Relaxed surfaces of ThC (C2/m)

Miller indices refer to the conventional cell with roughly a = 6.6 Å, b = 11.4 Å, c = 6.6 Å, beta = 109.8°. A slab's termination, or an adsorbate's site, needn't be the most stable one. Unless it was free, the lattice is the bulk crystal's, which may come from another functional.

A (10-1) slab (24 C and 24 Th atoms, net moment 2 μB), relaxed in r2SCAN:
48
Lattice="7.5101 0 0 0 11.2413 0 0 0 25.4048" pbc="T T F"
C 3.996 0 7.634
Th 1.887 5.621 8.436
Th 5.73 5.621 8.446
Th 5.499 1.985 8.649
Th 5.499 9.257 8.649
Th 1.947 2.018 8.706
C 3.703 3.644 8.731
C 0.091 3.849 8.742
C 0.091 7.392 8.742
C 3.703 7.597 8.731
Th 1.947 9.224 8.706
C 3.729 0 8.951
C 5.589 5.621 10.693
Th 0.01 0 11.097
C 5.597 2.05 11.139
C 5.597 9.191 11.139
C 1.879 1.97 11.189
C 1.879 9.271 11.189
Th 3.744 0 11.281
Th 7.435 3.744 11.293
Th 7.435 7.497 11.293
Th 3.807 3.75 11.391
Th 3.807 7.491 11.391
C 5.68 5.621 12.059
C 7.427 0 13.346
Th 1.791 1.87 14.014
Th 1.791 9.371 14.014
Th 5.672 1.877 14.112
Th 1.854 5.621 14.124
Th 5.672 9.365 14.112
C 3.719 3.651 14.216
C 3.719 7.591 14.216
C 0 3.57 14.266
Th 5.587 5.621 14.308
C 0 7.671 14.266
C 0.009 0 14.712
C 1.869 5.621 16.453
C 5.506 1.772 16.663
C 1.894 1.977 16.674
Th 3.651 3.603 16.699
Th 3.651 7.638 16.699
C 1.894 9.265 16.674
C 5.506 9.47 16.663
Th 0.099 3.636 16.756
Th 0.099 7.605 16.756
Th 3.711 0 16.969
Th 7.377 0 16.959
C 1.602 5.621 17.771

A (11-1) slab (18 C and 18 Th atoms, net moment 2.9 μB), relaxed in r2SCAN:
36
Lattice="6.5539 0 0 2.138 7.1993 0 0 0 30.9001" pbc="T T F"
Th 5.889 4.153 8.002
C 4.215 2.955 9.098
C 5.184 6.05 9.142
Th 2.519 1.326 9.628
C 7.331 3.586 9.657
Th 3.146 4.906 9.88
C 1.364 3.348 10.904
Th 5.537 2.355 11.302
Th 6.494 5.745 11.268
C 3.438 0.911 11.93
C 4.47 4.511 12.028
Th 3.286 6.849 12.85
Th 2.285 3.181 12.98
C 6.6 1.914 13.838
C 7.616 5.531 13.861
Th 4.548 0.485 14.538
Th 5.704 4.24 14.665
C 4.235 6.503 14.842
C 4.838 6.422 16.058
Th 1.231 1.486 16.235
Th 2.386 5.241 16.362
C 5.873 0.195 17.039
C 6.889 3.812 17.063
Th 4.65 2.545 17.92
Th 5.787 6.076 18.05
C 2.465 1.215 18.872
C 3.497 4.815 18.97
Th 1.397 3.371 19.599
Th 2.579 7.181 19.632
C 5.571 2.378 19.996
Th 3.789 0.82 21.021
C 6.158 2.14 21.243
Th 4.416 4.4 21.272
C 2.719 2.771 21.802
C 3.889 6.875 21.758
Th 1.046 1.573 22.898

A (110) slab (12 C and 12 Th atoms, net moment 0.5 μB), relaxed in r2SCAN:
24
Lattice="6.5539 0 0 -1.3293 6.6357 0 0 0 25.4449" pbc="T T F"
Th 5.518 3.277 8.033
C 0.683 4.741 8.602
Th 2.663 6.503 8.675
C -0.178 1.449 9.254
C 3.852 4.806 9.512
Th 2.021 2.838 9.659
C 4.477 3.808 10.254
Th -0.386 5.876 10.321
C 3.165 0.566 10.866
Th 5.366 2.095 11.458
C 1.145 3.604 11.819
Th 2.995 5.088 12.161
Th 2.229 1.547 13.284
C 4.08 3.031 13.626
Th -0.141 4.541 13.986
C 2.06 6.069 14.579
Th 5.611 0.76 15.124
C 0.748 2.827 15.191
Th 3.204 3.797 15.786
C 1.373 1.83 15.933
C 5.403 5.187 16.191
Th 2.561 0.133 16.769
C 4.542 1.895 16.843
Th -0.293 3.359 17.412
